Relaxed structures from a DFT study of RuCp2 adsorbed on Al-terminated RuAl(100) precovered with 14.9 Al per nm²

They can include metastable forms and reference structures, such as a clean host or a free molecule. Learned potentials proposed many of the starting structures, and made any amorphous part.

A slab (Al96C10H10Ru55), relaxed in rev-vdW-DF2 with the first 72 atoms held:
171
Lattice="12.6974 0 0 0 12.6974 0 0 0 30" pbc="T T F"
Al 0 0 6
Al 4.233 0 6
Al 8.465 0 6
Al 2.116 2.116 6
Al 6.349 2.116 6
Al 10.581 2.116 6
Al 0 4.233 6
Al 4.233 4.233 6
Al 8.465 4.233 6
Al 2.116 6.349 6
Al 6.349 6.349 6
Al 10.581 6.349 6
Al 0 8.465 6
Al 4.233 8.465 6
Al 8.465 8.465 6
Al 2.116 10.581 6
Al 6.349 10.581 6
Al 10.581 10.581 6
Ru 2.116 0 7.496
Ru 6.349 0 7.496
Ru 10.581 0 7.496
Ru 0 2.116 7.496
Ru 4.233 2.116 7.496
Ru 8.465 2.116 7.496
Ru 2.116 4.233 7.496
Ru 6.349 4.233 7.496
Ru 10.581 4.233 7.496
Ru 0 6.349 7.496
Ru 4.233 6.349 7.496
Ru 8.465 6.349 7.496
Ru 2.116 8.465 7.496
Ru 6.349 8.465 7.496
Ru 10.581 8.465 7.496
Ru 0 10.581 7.496
Ru 4.233 10.581 7.496
Ru 8.465 10.581 7.496
Al 0 0 8.993
Al 4.233 0 8.993
Al 8.465 0 8.993
Al 2.116 2.116 8.993
Al 6.349 2.116 8.993
Al 10.581 2.116 8.993
Al 0 4.233 8.993
Al 4.233 4.233 8.993
Al 8.465 4.233 8.993
Al 2.116 6.349 8.993
Al 6.349 6.349 8.993
Al 10.581 6.349 8.993
Al 0 8.465 8.993
Al 4.233 8.465 8.993
Al 8.465 8.465 8.993
Al 2.116 10.581 8.993
Al 6.349 10.581 8.993
Al 10.581 10.581 8.993
Ru 2.116 0 10.489
Ru 6.349 0 10.489
Ru 10.581 0 10.489
Ru 0 2.116 10.489
Ru 4.233 2.116 10.489
Ru 8.465 2.116 10.489
Ru 2.116 4.233 10.489
Ru 6.349 4.233 10.489
Ru 10.581 4.233 10.489
Ru 0 6.349 10.489
Ru 4.233 6.349 10.489
Ru 8.465 6.349 10.489
Ru 2.116 8.465 10.489
Ru 6.349 8.465 10.489
Ru 10.581 8.465 10.489
Ru 0 10.581 10.489
Ru 4.233 10.581 10.489
Ru 8.465 10.581 10.489
Al 4.206 0.018 11.945
Al 6.327 2.141 11.941
Al 10.607 2.097 11.945
Al 0.019 4.206 11.945
Al 8.44 4.252 11.943
Al 2.141 6.327 11.942
Al 10.561 6.374 11.942
Al 4.253 8.44 11.943
Al 12.673 8.486 11.941
Al 2.098 10.607 11.945
Al 6.373 10.561 11.943
Al 8.487 12.673 11.942
Al 0.007 0.008 11.987
Al 2.108 2.109 11.987
Al 4.235 4.236 11.984
Al 6.344 6.344 11.983
Al 8.47 8.47 11.983
Al 10.578 10.578 11.984
Ru 6.355 -0.001 13.423
Ru 8.457 2.117 13.424
Ru 10.579 4.234 13.428
Ru -0.001 6.356 13.423
Ru 2.117 8.458 13.424
Ru 4.234 10.58 13.432
Ru 4.231 2.121 13.549
Ru 8.459 6.354 13.546
Ru 6.355 8.459 13.547
Ru 2.116 0.001 13.618
Ru 0.001 2.115 13.621
Ru 2.121 4.231 13.552
Ru 6.336 4.237 13.584
Ru 4.237 6.335 13.585
Ru 10.577 8.478 13.583
Ru 8.478 10.577 13.584
Ru 12.692 10.582 13.55
Ru 10.583 12.693 13.553
Al 8.419 0.053 14.764
Al 6.392 2.063 14.764
Al 10.498 2.158 14.755
Al 8.511 4.194 14.754
Al 12.656 4.315 14.755
Al 10.62 6.303 14.754
Al 2.063 6.394 14.764
Al 0.052 8.42 14.763
Al 4.194 8.509 14.754
Al 2.156 10.499 14.756
Al 6.304 10.62 14.754
Al 4.314 12.658 14.756
Al 2.147 2.144 14.883
Al 4.217 4.215 14.928
Al 6.362 6.36 14.905
Al 8.454 8.452 14.905
Al 10.598 10.596 14.928
Al 12.67 12.667 14.884
Al 12.569 2.245 16.477
Al 2.251 12.564 16.491
Al 6.485 4.095 16.613
Al 4.096 6.484 16.612
Al 10.718 8.329 16.612
Al 8.33 10.717 16.612
Al 10.382 0.181 16.709
Al 4.43 1.934 16.715
Al 8.448 2.138 16.701
Al 10.591 4.223 16.666
Al 1.935 4.431 16.71
Al 8.63 6.184 16.671
Al 12.675 6.366 16.702
Al 2.139 8.449 16.703
Al 6.188 8.626 16.666
Al 0.181 10.381 16.712
Al 4.228 10.585 16.657
Al 6.364 12.675 16.704
Al 0.003 0.009 18.095
Al 2.106 2.116 18.105
Al 4.246 4.247 18.156
Al 6.346 6.345 18.158
Al 8.468 8.467 18.158
Al 10.567 10.568 18.155
H 11.962 2.905 19.023
H 3.072 11.826 19.117
C 12.252 2.572 20.019
Ru 1.067 1.043 20.135
C 2.654 12.196 20.053
H 0.954 10.777 20.447
H 10.77 0.962 20.474
H 4.006 1.22 20.568
H 1.155 4.02 20.598
C 1.528 11.65 20.75
C 3.141 0.61 20.814
C 11.598 1.582 20.819
C 0.512 3.187 20.885
C 2.378 0.67 22.035
C 1.398 12.361 21.995
C 11.858 1.91 22.228
C 0.125 2.873 22.268
H 2.509 1.403 22.826
H 0.638 12.178 22.75
H 11.406 1.398 23.076
H 0.602 3.286 23.154

A slab (Al96C10H10Ru55), relaxed in rev-vdW-DF2 with the first 72 atoms held:
171
Lattice="12.6974 0 0 0 12.6974 0 0 0 30" pbc="T T F"
Al 0 0 6
Al 4.233 0 6
Al 8.465 0 6
Al 2.116 2.116 6
Al 6.349 2.116 6
Al 10.581 2.116 6
Al 0 4.233 6
Al 4.233 4.233 6
Al 8.465 4.233 6
Al 2.116 6.349 6
Al 6.349 6.349 6
Al 10.581 6.349 6
Al 0 8.465 6
Al 4.233 8.465 6
Al 8.465 8.465 6
Al 2.116 10.581 6
Al 6.349 10.581 6
Al 10.581 10.581 6
Ru 2.116 0 7.496
Ru 6.349 0 7.496
Ru 10.581 0 7.496
Ru 0 2.116 7.496
Ru 4.233 2.116 7.496
Ru 8.465 2.116 7.496
Ru 2.116 4.233 7.496
Ru 6.349 4.233 7.496
Ru 10.581 4.233 7.496
Ru 0 6.349 7.496
Ru 4.233 6.349 7.496
Ru 8.465 6.349 7.496
Ru 2.116 8.465 7.496
Ru 6.349 8.465 7.496
Ru 10.581 8.465 7.496
Ru 0 10.581 7.496
Ru 4.233 10.581 7.496
Ru 8.465 10.581 7.496
Al 0 0 8.993
Al 4.233 0 8.993
Al 8.465 0 8.993
Al 2.116 2.116 8.993
Al 6.349 2.116 8.993
Al 10.581 2.116 8.993
Al 0 4.233 8.993
Al 4.233 4.233 8.993
Al 8.465 4.233 8.993
Al 2.116 6.349 8.993
Al 6.349 6.349 8.993
Al 10.581 6.349 8.993
Al 0 8.465 8.993
Al 4.233 8.465 8.993
Al 8.465 8.465 8.993
Al 2.116 10.581 8.993
Al 6.349 10.581 8.993
Al 10.581 10.581 8.993
Ru 2.116 0 10.489
Ru 6.349 0 10.489
Ru 10.581 0 10.489
Ru 0 2.116 10.489
Ru 4.233 2.116 10.489
Ru 8.465 2.116 10.489
Ru 2.116 4.233 10.489
Ru 6.349 4.233 10.489
Ru 10.581 4.233 10.489
Ru 0 6.349 10.489
Ru 4.233 6.349 10.489
Ru 8.465 6.349 10.489
Ru 2.116 8.465 10.489
Ru 6.349 8.465 10.489
Ru 10.581 8.465 10.489
Ru 0 10.581 10.489
Ru 4.233 10.581 10.489
Ru 8.465 10.581 10.489
Al 4.212 0.018 11.946
Al 6.33 2.137 11.946
Al 10.599 2.098 11.945
Al 0.019 4.216 11.945
Al 8.446 4.251 11.945
Al 2.133 6.33 11.945
Al 10.564 6.369 11.945
Al 4.251 8.447 11.945
Al 12.678 8.482 11.945
Al 2.098 10.601 11.945
Al 6.367 10.561 11.945
Al 8.485 12.68 11.945
Al 0 0 11.981
Al 2.118 2.115 11.981
Al 4.233 4.231 11.981
Al 6.349 6.348 11.981
Al 8.464 8.466 11.981
Al 10.58 10.582 11.981
Ru 6.349 0 13.436
Ru 8.466 2.117 13.443
Ru 10.583 4.235 13.438
Ru 0 6.349 13.444
Ru 2.114 8.463 13.438
Ru 4.231 10.58 13.443
Ru 2.11 0.007 13.568
Ru 0.009 2.111 13.555
Ru 4.226 2.123 13.566
Ru 2.123 4.226 13.559
Ru 6.342 4.239 13.568
Ru 4.238 6.34 13.555
Ru 8.459 6.359 13.556
Ru 6.355 8.459 13.565
Ru 10.573 8.473 13.562
Ru 8.471 10.575 13.563
Ru 12.688 10.588 13.556
Ru 10.587 12.691 13.565
Al 8.42 0.04 14.763
Al 6.389 2.07 14.763
Al 10.548 2.162 14.758
Al 8.511 4.199 14.758
Al 12.657 4.272 14.765
Al 10.62 6.309 14.766
Al 2.077 6.389 14.765
Al 0.04 8.426 14.766
Al 4.187 8.498 14.758
Al 2.149 10.535 14.758
Al 6.309 10.626 14.763
Al 4.279 12.657 14.763
Al 12.696 0.001 14.905
Al 2.114 2.121 14.91
Al 4.228 4.234 14.91
Al 6.348 6.351 14.905
Al 8.466 8.465 14.911
Al 10.581 10.58 14.911
Al 10.434 0.157 16.644
Al 8.476 2.129 16.636
Al 6.502 4.089 16.635
Al 6.191 8.612 16.644
Al 4.22 10.57 16.637
Al 2.26 12.544 16.636
Al 6.348 0 16.693
Al 4.388 1.961 16.66
Al 12.544 2.273 16.661
Al 10.582 4.234 16.688
Al 1.961 4.388 16.663
Al 8.62 6.197 16.661
Al -0.001 6.35 16.682
Al 4.076 6.502 16.662
Al 10.734 8.312 16.661
Al 2.115 8.464 16.688
Al 0.152 10.426 16.661
Al 8.307 10.739 16.666
Al 0.001 0.001 18.176
Al 2.116 2.111 18.173
Al 4.238 4.232 18.173
Al 6.348 6.347 18.176
Al 8.459 8.465 18.176
Al 10.581 10.587 18.176
H 6.694 2.284 19.19
H 4.067 12.352 19.194
H 8.619 0.358 19.298
H 5.994 10.427 19.305
C 8.121 0.821 20.149
C 7.108 1.836 20.092
C 4.517 11.94 20.097
C 5.532 10.927 20.156
Ru 6.292 0.062 21.079
C 6.739 2.172 21.436
C 4.182 12.313 21.439
C 8.379 0.53 21.529
C 5.824 10.673 21.536
H 3.44 0.355 21.729
H 6.001 2.915 21.727
H 6.545 9.952 21.912
H 9.102 12.507 21.904
C 7.525 1.364 22.323
C 4.991 11.53 22.329
H 7.485 1.386 23.409
H 4.97 11.573 23.415

A slab (Al96C10H10Ru55), relaxed in rev-vdW-DF2 with the first 72 atoms held:
171
Lattice="12.6974 0 0 0 12.6974 0 0 0 30" pbc="T T F"
Al 0 0 6
Al 4.233 0 6
Al 8.465 0 6
Al 2.116 2.116 6
Al 6.349 2.116 6
Al 10.581 2.116 6
Al 0 4.233 6
Al 4.233 4.233 6
Al 8.465 4.233 6
Al 2.116 6.349 6
Al 6.349 6.349 6
Al 10.581 6.349 6
Al 0 8.465 6
Al 4.233 8.465 6
Al 8.465 8.465 6
Al 2.116 10.581 6
Al 6.349 10.581 6
Al 10.581 10.581 6
Ru 2.116 0 7.496
Ru 6.349 0 7.496
Ru 10.581 0 7.496
Ru 0 2.116 7.496
Ru 4.233 2.116 7.496
Ru 8.465 2.116 7.496
Ru 2.116 4.233 7.496
Ru 6.349 4.233 7.496
Ru 10.581 4.233 7.496
Ru 0 6.349 7.496
Ru 4.233 6.349 7.496
Ru 8.465 6.349 7.496
Ru 2.116 8.465 7.496
Ru 6.349 8.465 7.496
Ru 10.581 8.465 7.496
Ru 0 10.581 7.496
Ru 4.233 10.581 7.496
Ru 8.465 10.581 7.496
Al 0 0 8.993
Al 4.233 0 8.993
Al 8.465 0 8.993
Al 2.116 2.116 8.993
Al 6.349 2.116 8.993
Al 10.581 2.116 8.993
Al 0 4.233 8.993
Al 4.233 4.233 8.993
Al 8.465 4.233 8.993
Al 2.116 6.349 8.993
Al 6.349 6.349 8.993
Al 10.581 6.349 8.993
Al 0 8.465 8.993
Al 4.233 8.465 8.993
Al 8.465 8.465 8.993
Al 2.116 10.581 8.993
Al 6.349 10.581 8.993
Al 10.581 10.581 8.993
Ru 2.116 0 10.489
Ru 6.349 0 10.489
Ru 10.581 0 10.489
Ru 0 2.116 10.489
Ru 4.233 2.116 10.489
Ru 8.465 2.116 10.489
Ru 2.116 4.233 10.489
Ru 6.349 4.233 10.489
Ru 10.581 4.233 10.489
Ru 0 6.349 10.489
Ru 4.233 6.349 10.489
Ru 8.465 6.349 10.489
Ru 2.116 8.465 10.489
Ru 6.349 8.465 10.489
Ru 10.581 8.465 10.489
Ru 0 10.581 10.489
Ru 4.233 10.581 10.489
Ru 8.465 10.581 10.489
Al 4.21 0.025 11.942
Al 6.324 2.137 11.943
Al 10.6 2.09 11.945
Al 0.025 4.211 11.941
Al 8.444 4.257 11.943
Al 2.137 6.324 11.942
Al 10.556 6.371 11.941
Al 4.258 8.445 11.943
Al 12.678 8.492 11.945
Al 2.091 10.601 11.945
Al 6.37 10.557 11.941
Al 8.491 12.679 11.945
Al 2.119 2.119 11.984
Al 4.228 4.228 11.982
Al 6.354 6.354 11.983
Al 8.462 8.462 11.984
Al 10.589 10.589 11.987
Al 12.69 12.69 11.988
Ru 6.342 0.001 13.424
Ru 8.463 2.118 13.431
Ru 10.58 4.24 13.423
Ru 0.001 6.342 13.422
Ru 2.118 8.464 13.428
Ru 4.24 10.581 13.425
Ru 6.342 4.239 13.547
Ru 4.238 6.344 13.546
Ru 8.467 10.576 13.549
Ru 2.114 0.005 13.554
Ru 10.582 0 13.618
Ru 0.005 2.116 13.551
Ru 4.22 2.121 13.584
Ru 2.121 4.22 13.582
Ru 8.46 6.362 13.585
Ru 6.361 8.461 13.584
Ru 10.576 8.466 13.552
Ru -0.001 10.582 13.62
Al 8.383 0.039 14.756
Al 6.393 2.077 14.755
Al 10.541 2.198 14.755
Al 8.503 4.188 14.753
Al 12.645 4.279 14.762
Al 10.635 6.303 14.762
Al 2.078 6.395 14.754
Al 0.042 8.382 14.754
Al 4.187 8.504 14.755
Al 2.199 10.539 14.756
Al 6.306 10.634 14.765
Al 4.278 12.645 14.765
Al 0.026 0.031 14.885
Al 2.101 2.102 14.928
Al 4.244 4.245 14.905
Al 6.336 6.338 14.905
Al 8.48 8.483 14.928
Al 10.552 10.553 14.883
Al 10.444 0.132 16.49
Al 0.131 10.453 16.478
Al 4.368 1.98 16.614
Al 1.98 4.37 16.611
Al 8.601 6.214 16.61
Al 6.213 8.604 16.614
Al 6.335 0.022 16.708
Al 8.471 2.114 16.658
Al 12.518 2.323 16.707
Al 6.51 4.072 16.666
Al 10.558 4.249 16.701
Al 0.023 6.333 16.701
Al 4.068 6.515 16.671
Al 10.762 8.262 16.708
Al 2.106 8.474 16.668
Al 4.25 10.561 16.703
Al 8.274 10.763 16.716
Al 2.311 12.518 16.709
Al 12.684 0.005 18.093
Al 10.605 10.573 18.105
Al 2.128 2.132 18.154
Al 4.229 4.231 18.157
Al 6.351 6.353 18.158
Al 8.453 8.449 18.155
H 0.865 9.937 19.026
H 9.474 0.716 19.112
C 9.939 0.401 20.046
C 0.533 10.23 20.022
Ru 11.627 11.664 20.133
H 11.543 1.945 20.356
H 11.705 8.679 20.528
H 8.723 11.301 20.642
H 1.906 11.913 20.55
C 11.038 1.044 20.697
C 12.287 9.543 20.849
C 1.112 11.234 20.861
C 9.548 11.979 20.85
C 11.249 0.379 21.957
C 10.34 12.009 22.053
C 12.624 9.846 22.249
C 0.838 10.859 22.256
H 12.011 0.638 22.687
H 10.281 11.293 22.867
H 12.151 9.383 23.113
H 1.238 11.375 23.127

A slab (Al96C10H10Ru55), relaxed in rev-vdW-DF2 with the first 72 atoms held:
171
Lattice="12.6974 0 0 0 12.6974 0 0 0 30" pbc="T T F"
Al 0 0 6
Al 4.233 0 6
Al 8.465 0 6
Al 2.116 2.116 6
Al 6.349 2.116 6
Al 10.581 2.116 6
Al 0 4.233 6
Al 4.233 4.233 6
Al 8.465 4.233 6
Al 2.116 6.349 6
Al 6.349 6.349 6
Al 10.581 6.349 6
Al 0 8.465 6
Al 4.233 8.465 6
Al 8.465 8.465 6
Al 2.116 10.581 6
Al 6.349 10.581 6
Al 10.581 10.581 6
Ru 2.116 0 7.496
Ru 6.349 0 7.496
Ru 10.581 0 7.496
Ru 0 2.116 7.496
Ru 4.233 2.116 7.496
Ru 8.465 2.116 7.496
Ru 2.116 4.233 7.496
Ru 6.349 4.233 7.496
Ru 10.581 4.233 7.496
Ru 0 6.349 7.496
Ru 4.233 6.349 7.496
Ru 8.465 6.349 7.496
Ru 2.116 8.465 7.496
Ru 6.349 8.465 7.496
Ru 10.581 8.465 7.496
Ru 0 10.581 7.496
Ru 4.233 10.581 7.496
Ru 8.465 10.581 7.496
Al 0 0 8.993
Al 4.233 0 8.993
Al 8.465 0 8.993
Al 2.116 2.116 8.993
Al 6.349 2.116 8.993
Al 10.581 2.116 8.993
Al 0 4.233 8.993
Al 4.233 4.233 8.993
Al 8.465 4.233 8.993
Al 2.116 6.349 8.993
Al 6.349 6.349 8.993
Al 10.581 6.349 8.993
Al 0 8.465 8.993
Al 4.233 8.465 8.993
Al 8.465 8.465 8.993
Al 2.116 10.581 8.993
Al 6.349 10.581 8.993
Al 10.581 10.581 8.993
Ru 2.116 0 10.489
Ru 6.349 0 10.489
Ru 10.581 0 10.489
Ru 0 2.116 10.489
Ru 4.233 2.116 10.489
Ru 8.465 2.116 10.489
Ru 2.116 4.233 10.489
Ru 6.349 4.233 10.489
Ru 10.581 4.233 10.489
Ru 0 6.349 10.489
Ru 4.233 6.349 10.489
Ru 8.465 6.349 10.489
Ru 2.116 8.465 10.489
Ru 6.349 8.465 10.489
Ru 10.581 8.465 10.489
Ru 0 10.581 10.489
Ru 4.233 10.581 10.489
Ru 8.465 10.581 10.489
Al 4.214 0.019 11.944
Al 6.33 2.134 11.944
Al 10.6 2.095 11.946
Al 0.02 4.21 11.945
Al 8.446 4.252 11.944
Al 2.139 6.328 11.945
Al 10.558 6.367 11.943
Al 4.253 8.446 11.946
Al 12.679 8.488 11.943
Al 2.097 10.6 11.944
Al 6.368 10.562 11.946
Al 8.484 12.677 11.946
Al 12.695 0.001 11.982
Al 2.115 2.12 11.982
Al 4.229 4.233 11.982
Al 6.348 6.351 11.982
Al 8.466 8.465 11.983
Al 10.581 10.58 11.983
Ru 6.347 0.001 13.441
Ru 8.463 2.116 13.438
Ru 10.578 4.231 13.439
Ru -0.001 6.35 13.419
Ru 2.118 8.468 13.439
Ru 4.232 10.583 13.438
Ru 2.108 0.007 13.554
Ru 0.005 2.111 13.568
Ru 4.227 2.122 13.56
Ru 2.122 4.227 13.582
Ru 6.341 4.24 13.553
Ru 4.238 6.343 13.567
Ru 8.46 6.355 13.564
Ru 6.358 8.458 13.566
Ru 10.578 8.468 13.568
Ru 8.472 10.574 13.565
Ru 12.691 10.586 13.563
Ru 10.588 12.687 13.565
Al 8.421 0.044 14.762
Al 6.39 2.079 14.764
Al 10.535 2.155 14.761
Al 8.5 4.189 14.762
Al 12.646 4.284 14.76
Al 10.63 6.304 14.76
Al 2.065 6.4 14.76
Al 0.045 8.417 14.76
Al 4.192 8.51 14.762
Al 2.158 10.545 14.763
Al 6.305 10.625 14.762
Al 4.27 12.656 14.764
Al 2.119 2.105 14.907
Al 4.244 4.23 14.907
Al 6.351 6.345 14.909
Al 8.471 8.464 14.914
Al 10.583 10.575 14.914
Al 0.003 12.694 14.909
Al 10.426 0.149 16.646
Al 1.98 4.369 16.597
Al 6.199 8.62 16.645
Al 8.305 10.742 16.644
Al 6.347 0.001 16.684
Al 4.388 1.96 16.653
Al 8.465 2.114 16.686
Al 12.539 2.266 16.652
Al 6.505 4.075 16.672
Al 10.573 4.222 16.666
Al 8.623 6.186 16.66
Al 0.012 6.336 16.664
Al 4.082 6.506 16.654
Al 10.756 8.29 16.67
Al 2.124 8.471 16.672
Al 0.163 10.423 16.662
Al 4.234 10.581 16.686
Al 2.273 12.54 16.672
Al 2.118 2.129 18.164
Al 4.219 4.23 18.165
Al 6.353 6.358 18.176
Al 8.467 8.471 18.151
Al 10.575 10.578 18.153
Al 12.688 12.695 18.177
H 12.688 4.42 19.338
H 1.925 6.332 19.407
C 12.547 5.462 19.625
C 0.877 6.475 19.666
H 10.35 5.567 20.122
C 11.315 6.065 20.056
C 0.273 7.697 20.119
H 0.779 8.653 20.241
C 11.579 7.442 20.36
H 10.848 8.17 20.703
Ru 0.085 6.167 21.67
H 0.751 3.505 22.706
H 2.687 5.4 22.788
C 0.622 4.537 23.021
C 1.645 5.54 23.064
C 12.095 5.135 23.468
C 1.054 6.757 23.537
H 11.134 4.634 23.555
H 1.57 7.701 23.687
C 12.362 6.507 23.787
H 11.64 7.228 24.161
